Relaxed structures from a DFT study of S at the coincidence interface of Cu(111) with Ru(0001)

They can include metastable forms and reference structures, such as a clean host or a free molecule. Learned potentials proposed many of the starting structures, and made any amorphous part.

A slab (Cu91Ru48S), relaxed in r2SCAN with the first 25 atoms held:
140
Lattice="8.8487 2.1895 0 -6.3205 6.5684 0 0 0 34.05" pbc="T T F"
Ru 1.866 1.82 12.896
Ru -0.639 2.51 12.896
Ru 6.286 2.876 12.884
Ru 3.737 3.631 12.874
Ru 1.248 4.398 12.884
Ru -1.245 5.075 12.879
Ru 5.706 5.415 12.874
Ru -3.764 5.81 12.884
Ru 3.176 6.228 12.874
Ru -6.305 6.564 12.896
Ru 0.625 6.947 12.879
Ru -1.93 7.631 12.879
Cu 0.414 1.442 15.114
Cu 5.542 1.466 15.132
Cu 0.399 5.747 15.132
Cu -2.17 5.871 15.132
Cu 3.009 1.429 15.15
Cu 1.751 3.516 15.176
Cu -0.872 3.696 15.15
Cu 6.798 3.752 15.176
Cu -4.779 5.815 15.176
Cu 1.633 7.959 15.15
Cu 4.342 3.646 15.269
Cu -3.458 3.742 15.269
Cu 2.887 5.697 15.269
Ru 3.355 2.173 6.507
Ru 0.827 2.9 6.506
Ru 7.783 3.262 6.507
Ru -1.7 3.626 6.507
Ru 5.253 3.994 6.509
Ru 2.726 4.726 6.509
Ru 0.197 5.454 6.503
Ru -2.331 6.185 6.504
Ru 4.624 6.549 6.51
Ru -4.857 6.917 6.507
Ru 2.097 7.279 6.507
Ru -0.434 8.009 6.504
Ru 1.884 1.807 8.611
Ru -0.644 2.534 8.611
Ru 6.308 2.902 8.605
Ru 3.779 3.632 8.604
Ru 1.254 4.36 8.604
Ru -1.275 5.087 8.598
Ru 5.676 5.452 8.604
Ru -3.804 5.819 8.605
Ru 3.151 6.185 8.603
Ru 0.623 6.916 8.598
Ru -1.91 7.646 8.598
Ru 2.518 8.74 8.611
Ru 3.36 2.171 10.775
Ru 0.832 2.906 10.78
Ru 7.784 3.262 10.779
Ru -1.692 3.63 10.775
Ru 5.254 3.989 10.787
Ru 2.727 4.734 10.786
Ru 0.201 5.462 10.753
Ru -2.319 6.185 10.752
Ru 4.635 6.549 10.787
Ru -4.849 6.915 10.78
Ru 2.099 7.283 10.775
Ru -0.433 8.005 10.753
Cu 1.682 0.729 17.213
Cu 0.392 2.89 17.214
Cu 8.015 2.883 17.212
Cu -0.878 5.095 17.23
Cu 0.419 7.248 17.229
Cu -2.094 7.295 17.229
Cu -2.122 2.916 17.258
Cu 2.961 2.894 17.258
Cu 5.521 2.887 17.269
Cu 1.644 5.047 17.271
Cu -3.396 5.135 17.271
Cu 4.206 5.087 17.314
Cu 2.929 7.261 17.257
Cu 6.75 2.15 19.308
Cu -0.856 2.154 19.302
Cu 1.669 2.17 19.299
Cu 4.213 2.168 19.314
Cu 0.391 4.343 19.31
Cu 2.932 4.349 19.334
Cu 5.474 4.347 19.331
Cu -2.126 4.357 19.316
Cu -5.899 6.546 19.297
Cu -0.852 6.541 19.307
Cu 1.676 6.532 19.315
Cu 4.202 6.549 19.332
Cu -3.377 6.562 19.309
Cu 0.41 1.427 21.375
Cu 2.936 1.432 21.37
Cu 5.468 1.428 21.372
Cu -3.386 3.617 21.383
Cu -0.86 3.614 21.377
Cu 1.664 3.617 21.381
Cu 4.201 3.616 21.385
Cu 6.731 3.611 21.376
Cu -4.645 5.812 21.377
Cu -2.122 5.808 21.381
Cu 0.406 5.803 21.376
Cu 2.936 5.808 21.393
Cu 1.681 7.995 21.37
Cu 1.676 0.698 23.443
Cu -2.124 2.884 23.436
Cu 0.402 2.885 23.449
Cu 2.93 2.885 23.435
Cu 5.462 2.883 23.442
Cu 7.99 2.885 23.44
Cu -3.389 5.069 23.446
Cu -0.858 5.073 23.447
Cu 4.196 5.072 23.447
Cu -2.121 7.265 23.438
Cu 0.408 7.262 23.43
Cu 2.93 7.27 23.446
Cu 1.667 5.072 23.451
Cu 4.192 2.148 25.486
Cu 6.723 2.145 25.485
Cu -0.863 2.158 25.511
Cu 1.671 2.161 25.509
Cu -2.117 4.326 25.508
Cu 0.401 4.337 25.526
Cu 2.92 4.331 25.514
Cu 5.46 4.337 25.488
Cu -5.913 6.541 25.493
Cu -3.38 6.516 25.492
Cu -0.852 6.522 25.509
Cu 1.652 6.524 25.508
Cu 4.181 6.524 25.494
Cu 0.408 1.395 27.542
Cu 2.951 1.395 27.521
Cu 5.46 1.432 27.524
Cu -3.418 3.596 27.522
Cu 4.209 3.594 27.525
Cu 6.706 3.595 27.525
Cu -4.654 5.795 27.534
Cu -2.147 5.799 27.539
Cu 2.945 5.81 27.54
Cu 1.673 8.011 27.522
Cu -0.925 3.572 27.615
Cu 1.724 3.568 27.618
Cu 0.405 5.861 27.616
S 0.397 4.331 29.213
